Relaxed point defects in TiVMoN3 (R3)

Each is one defect in a periodic cell, named by the atoms that it adds and removes. Nearby atoms may have rearranged, and its site needn't be the most stable one. Unless it was free, the lattice is the bulk crystal's, which may come from another functional.

One interstitial H atom (HMo7N21Ti7V7), relaxed in r2SCAN with the lattice free:
43
Lattice="7.3282 1.4112 2.7267 -12.2145 4.2326 0.0026 -9.7713 -8.4644 -0.0007" pbc="T T T"
Mo -12.217 -7.04 0.031
V -14.661 -5.629 0.028
V -9.777 -5.635 0.028
Ti -17.104 -4.224 0.043
Ti -12.22 -4.223 0.046
Ti -7.338 -4.226 0.044
Mo -19.545 -2.812 0.033
Mo -14.664 -2.81 0.033
Mo -9.776 -2.813 0.031
Mo -4.912 -2.845 0.03
V -17.104 -1.403 0.028
V -12.217 -1.401 0.028
V -7.338 -1.398 0.028
H -4.022 -1.398 0.037
V -2.381 -1.394 0.027
Ti -14.659 0.004 0.047
Ti -9.772 0.01 0.047
Ti -0.002 0.014 0.042
Ti -4.916 0.062 0.045
Mo -12.215 1.422 0.033
Mo -7.336 1.421 0.029
V -9.778 2.83 0.028
N -5.673 -7.032 1.377
N -8.144 -5.613 1.396
N -15.486 -4.223 1.401
N -10.607 -4.226 1.397
N -5.723 -4.225 1.395
N -3.243 -2.855 1.419
N -13.02 -2.82 1.397
N -8.139 -2.822 1.396
N -15.471 -1.383 1.398
N -10.586 -1.388 1.397
N -5.724 -1.388 1.405
N -0.816 -1.383 1.392
N -13.047 0.003 1.398
N -8.162 0.004 1.398
N -3.267 0.033 1.416
N 1.587 0.003 1.387
N -10.582 1.406 1.402
N -5.696 1.414 1.398
N -0.811 1.411 1.397
N -8.133 2.821 1.381
N -3.256 2.849 1.399
